Relaxed surfaces of PbBi2Se4 (R-3m)

Miller indices refer to the conventional cell with roughly a = 4.2 Å, c = 40.9 Å. A slab's termination, or an adsorbate's site, needn't be the most stable one. Unless it was free, the lattice is the bulk crystal's, which may come from another functional.

A (0001) slab (2 Bi, 1 Pb and 4 Se atoms), relaxed in r2SCAN+rVV10:
7
Lattice="4.1933 0 0 -2.0967 3.6315 0 0 0 25.022" pbc="T T F"
Se 0 0 7.232
Bi 0 2.421 8.744
Se 2.097 1.211 10.667
Pb 0 0 12.511
Se 0 2.421 14.355
Bi 2.097 1.211 16.278
Se 0 0 17.79
